Relaxed surfaces of Ti2ZrN (P63/mmc)

Miller indices refer to the conventional cell with roughly a = 3.0 Å, c = 14.9 Å. A slab's termination, or an adsorbate's site, needn't be the most stable one. Unless it was free, the lattice is the bulk crystal's, which may come from another functional.

A (0001) slab (2 N, 4 Ti and 2 Zr atoms), relaxed in RPBE with the first 4 atoms held:
8
Lattice="3.0592 0 0 -1.5296 2.6493 0 0 0 27.6019" pbc="T T F"
Zr 1.53 0.883 6.306
Ti 0 1.766 8.896
N 0 0 10.066
Ti 1.53 0.883 11.22
Zr 0 1.766 13.882
Ti 1.53 0.883 16.568
N 0 0 17.728
Ti 0 1.766 18.837

A (0001) slab with H added as an adsorbate (1 H, 8 N, 16 Ti and 8 Zr atoms), relaxed in RPBE with the first 16 atoms held:
33
Lattice="6.1183 0 0 -3.0592 5.2986 0 0 0 27.6019" pbc="T T F"
Zr 1.53 0.883 6.306
Zr 4.589 0.883 6.306
Zr 0 3.532 6.306
Zr 3.059 3.532 6.306
Ti 0 1.766 8.896
Ti 3.059 1.766 8.896
Ti -1.53 4.416 8.896
Ti 1.53 4.416 8.896
N 0 0 10.066
N 3.059 0 10.066
N -1.53 2.649 10.066
N 1.53 2.649 10.066
Ti 1.53 0.883 11.22
Ti 4.589 0.883 11.22
Ti 0 3.532 11.22
Ti 3.059 3.532 11.22
Zr 0 1.766 13.876
Zr 3.06 1.766 13.876
Zr -1.53 4.415 13.876
Zr 1.53 4.416 13.88
Ti 1.53 0.883 16.547
Ti 4.589 0.893 16.566
Ti -0.009 3.527 16.566
Ti 3.068 3.527 16.566
N -1.53 2.649 17.712
N 1.53 2.652 17.717
N 0.002 5.297 17.717
N 3.057 5.297 17.717
Ti 0.007 1.762 18.827
Ti 3.052 1.762 18.827
Ti -1.53 4.424 18.827
Ti 1.53 4.416 18.823
H 1.53 0.883 19.811

A (0001) slab with H added as an adsorbate (1 H, 8 N, 16 Ti and 8 Zr atoms), relaxed in RPBE with the first 16 atoms held:
33
Lattice="6.1183 0 0 -3.0592 5.2986 0 0 0 27.6019" pbc="T T F"
Ti 0 1.766 6.265
Ti 3.059 1.766 6.265
Ti -1.53 4.416 6.265
Ti 1.53 4.416 6.265
N 0 0 7.374
N 3.059 0 7.374
N -1.53 2.649 7.374
N 1.53 2.649 7.374
Ti 1.53 0.883 8.534
Ti 4.589 0.883 8.534
Ti 0 3.532 8.534
Ti 3.059 3.532 8.534
Zr 0 1.766 11.22
Zr 3.059 1.766 11.22
Zr -1.53 4.416 11.22
Zr 1.53 4.416 11.22
Ti 1.528 0.884 13.875
Ti 4.591 0.884 13.875
Ti 0 3.53 13.875
Ti 3.059 3.532 13.871
N 0 0.001 15.043
N 3.059 0 15.025
N -1.529 2.649 15.043
N 1.529 2.649 15.043
Ti 0 1.766 16.222
Ti 3.059 1.751 16.197
Ti -1.516 4.423 16.197
Ti 1.516 4.423 16.197
Zr 3.059 3.532 18.71
Zr 1.487 0.908 18.833
Zr 4.631 0.908 18.833
Zr 0 3.483 18.833
H 0 1.766 20.092

A (0001) slab with OH added as an adsorbate (1 H, 8 N, 1 O, 16 Ti and 8 Zr atoms), relaxed in RPBE with the first 16 atoms held:
34
Lattice="6.1183 0 0 -3.0592 5.2986 0 0 0 27.6019" pbc="T T F"
Zr 1.53 0.883 6.306
Zr 4.589 0.883 6.306
Zr 0 3.532 6.306
Zr 3.059 3.532 6.306
Ti 0 1.766 8.896
Ti 3.059 1.766 8.896
Ti -1.53 4.416 8.896
Ti 1.53 4.416 8.896
N 0 0 10.066
N 3.059 0 10.066
N -1.53 2.649 10.066
N 1.53 2.649 10.066
Ti 1.53 0.883 11.22
Ti 4.589 0.883 11.22
Ti 0 3.532 11.22
Ti 3.059 3.532 11.22
Zr 0 1.761 13.893
Zr 3.059 1.766 13.857
Zr -1.534 4.418 13.893
Zr 1.534 4.418 13.893
Ti 1.539 0.889 16.55
Ti 4.579 0.889 16.55
Ti 0 3.532 16.616
Ti 3.059 3.521 16.55
N 0 0 17.644
N 3.059 0.003 17.731
N 1.532 2.648 17.731
N 4.586 2.648 17.731
Ti 3.059 1.766 18.794
Ti 0 1.733 18.872
Ti -1.558 4.432 18.872
Ti 1.558 4.432 18.872
O 0 0 20.178
H 0 0 21.148
